Relaxed surfaces of SiCu2S3 (C2)

Miller indices refer to the conventional cell with roughly a = 11.6 Å, b = 5.2 Å, c = 11.0 Å, beta = 108.4°. A slab's termination, or an adsorbate's site, needn't be the most stable one. Unless it was free, the lattice is the bulk crystal's, which may come from another functional.

A (100) slab with H added as an adsorbate (12 Cu, 1 H, 18 S and 6 Si atoms, net moment 0.8 μB), relaxed in r2SCAN with the first 24 atoms held:
37
Lattice="5.2214 0 0 0 10.9621 0 0 0 23.5111" pbc="T T F"
S 1.46 3.641 5.564
S 1.335 7.189 5.661
S 1.228 10.945 5.906
Cu 2.396 1.811 6.491
Cu 2.286 9.048 6.452
Si 1.862 5.404 6.57
Cu 0.53 3.573 7.606
Cu 0.235 7.264 7.616
S 4.119 9.137 7.682
Si 0.107 10.953 7.682
S 4.186 1.827 7.781
S 3.654 5.517 7.847
Cu 2.673 9.18 9.408
Cu 2.708 1.747 9.534
S 1.268 10.933 9.502
S 1.35 3.643 9.691
Si 2.503 5.38 9.654
S 1.301 7.234 9.662
S 3.911 5.409 11.349
S 3.961 9 11.32
Si 5.113 7.263 11.357
S 3.879 1.71 11.509
Cu 0.097 10.896 11.477
Cu 0.062 3.463 11.603
S 1.186 7.157 13.095
S 1.488 10.855 13.236
Si 2.698 1.675 13.317
S 1.479 3.469 13.342
Cu 2.699 5.385 13.339
Cu 2.765 8.954 13.291
Cu 4.905 3.503 14.63
Cu 4.96 10.724 14.571
Si 5.168 7.164 14.992
S 3.829 1.63 15.098
S 3.978 5.443 15.183
S 3.948 8.855 15.219
H 1.107 7.157 15.906

A (100) slab with H added as an adsorbate (12 Cu, 1 H, 18 S and 6 Si atoms, net moment 0.9 μB), relaxed in r2SCAN with the first 24 atoms held:
37
Lattice="5.2214 0 0 0 10.9621 0 0 0 23.5111" pbc="T T F"
S 1.46 3.641 5.564
S 1.335 7.189 5.661
S 1.228 10.945 5.906
Cu 2.396 1.811 6.491
Cu 2.286 9.048 6.452
Si 1.862 5.404 6.57
Cu 0.53 3.573 7.606
Cu 0.235 7.264 7.616
S 4.119 9.137 7.682
Si 0.107 10.953 7.682
S 4.186 1.827 7.781
S 3.654 5.517 7.847
Cu 2.673 9.18 9.408
Cu 2.708 1.747 9.534
S 1.268 10.933 9.502
S 1.35 3.643 9.691
Si 2.503 5.38 9.654
S 1.301 7.234 9.662
S 3.911 5.409 11.349
S 3.961 9 11.32
Si 5.113 7.263 11.357
S 3.879 1.71 11.509
Cu 0.097 10.896 11.477
Cu 0.062 3.463 11.603
S 1.022 7.141 13.156
S 1.567 10.75 13.245
Si 2.708 1.637 13.318
Cu 2.887 8.848 13.31
S 1.455 3.413 13.372
Cu 2.864 5.156 13.411
Si 4.399 7.543 14.461
Cu 4.822 3.686 14.628
Cu 5.136 10.823 14.799
S 3.871 1.662 15.083
S 3.928 5.651 15.318
S 0.216 8.884 15.968
H 4.36 8.856 16.779

A (100) slab (12 Cu, 18 S and 6 Si atoms), relaxed in r2SCAN with the first 24 atoms held:
36
Lattice="5.2214 0 0 0 10.9621 0 0 0 23.5111" pbc="T T F"
S 1.46 3.641 5.564
S 1.335 7.189 5.661
S 1.228 10.945 5.906
Cu 2.396 1.811 6.491
Cu 2.286 9.048 6.452
Si 1.862 5.404 6.57
Cu 0.53 3.573 7.606
Cu 0.235 7.264 7.616
S 4.119 9.137 7.682
Si 0.107 10.953 7.682
S 4.186 1.827 7.781
S 3.654 5.517 7.847
Cu 2.673 9.18 9.408
Cu 2.708 1.747 9.534
S 1.268 10.933 9.502
S 1.35 3.643 9.691
Si 2.503 5.38 9.654
S 1.301 7.234 9.662
S 3.911 5.409 11.349
S 3.961 9 11.32
Si 5.113 7.263 11.357
S 3.879 1.71 11.509
Cu 0.097 10.896 11.477
Cu 0.062 3.463 11.603
S 1.044 7.135 13.165
S 1.575 10.818 13.232
Si 2.719 1.691 13.329
S 1.51 3.509 13.327
Cu 2.828 5.396 13.398
Cu 3.151 9.089 13.41
Si 4.473 7.245 14.442
Cu 5.006 10.83 14.522
Cu 4.901 3.591 14.56
S 3.837 1.699 15.107
S 3.948 5.456 15.344
S 4.072 9.004 15.455

A (100) slab (12 Cu, 18 S and 6 Si atoms), relaxed in HSE06+D4 with the first 24 atoms held:
36
Lattice="5.2214 0 0 0 10.9621 0 0 0 23.5111" pbc="T T F"
S 1.46 3.641 5.564
S 1.335 7.189 5.661
S 1.228 10.945 5.906
Cu 2.396 1.811 6.491
Cu 2.286 9.048 6.452
Si 1.862 5.404 6.57
Cu 0.53 3.573 7.606
Cu 0.235 7.264 7.616
S 4.119 9.137 7.682
Si 0.107 10.953 7.682
S 4.186 1.827 7.781
S 3.654 5.517 7.847
Cu 2.673 9.18 9.408
Cu 2.708 1.747 9.534
S 1.268 10.933 9.502
S 1.35 3.643 9.691
Si 2.503 5.38 9.654
S 1.301 7.234 9.662
S 3.911 5.409 11.349
S 3.961 9 11.32
Si 5.113 7.263 11.357
S 3.879 1.71 11.509
Cu 0.097 10.896 11.477
Cu 0.062 3.463 11.603
S 1.052 7.142 13.149
S 1.599 10.829 13.212
Si 2.723 1.694 13.306
S 1.518 3.488 13.313
Cu 2.803 5.362 13.36
Cu 3.144 9.102 13.398
Si 4.552 7.263 14.481
Cu 5.057 10.901 14.535
Cu 4.923 3.58 14.576
S 3.796 1.71 15.104
S 3.942 5.495 15.304
S 4.093 9.008 15.43

A (100) slab with H added as an adsorbate (12 Cu, 1 H, 18 S and 6 Si atoms, net moment 1 μB), relaxed in HSE06+D4 with the first 24 atoms held:
37
Lattice="5.2214 0 0 0 10.9621 0 0 0 23.5111" pbc="T T F"
S 1.46 3.641 5.564
S 1.335 7.189 5.661
S 1.228 10.945 5.906
Cu 2.396 1.811 6.491
Cu 2.286 9.048 6.452
Si 1.862 5.404 6.57
Cu 0.53 3.573 7.606
Cu 0.235 7.264 7.616
S 4.119 9.137 7.682
Si 0.107 10.953 7.682
S 4.186 1.827 7.781
S 3.654 5.517 7.847
Cu 2.673 9.18 9.408
Cu 2.708 1.747 9.534
S 1.268 10.933 9.502
S 1.35 3.643 9.691
Si 2.503 5.38 9.654
S 1.301 7.234 9.662
S 3.911 5.409 11.349
S 3.961 9 11.32
Si 5.113 7.263 11.357
S 3.879 1.71 11.509
Cu 0.097 10.896 11.477
Cu 0.062 3.463 11.603
S 1.158 7.143 13.083
S 1.499 10.874 13.219
Si 2.703 1.683 13.276
Cu 2.709 5.389 13.328
Cu 2.756 8.952 13.269
S 1.507 3.457 13.35
Cu 5.013 10.648 14.588
Cu 4.934 3.486 14.665
S 3.892 1.589 15.035
Si 5.17 7.143 14.978
S 3.994 5.433 15.187
S 3.925 8.805 15.224
H 1.13 7.163 15.869
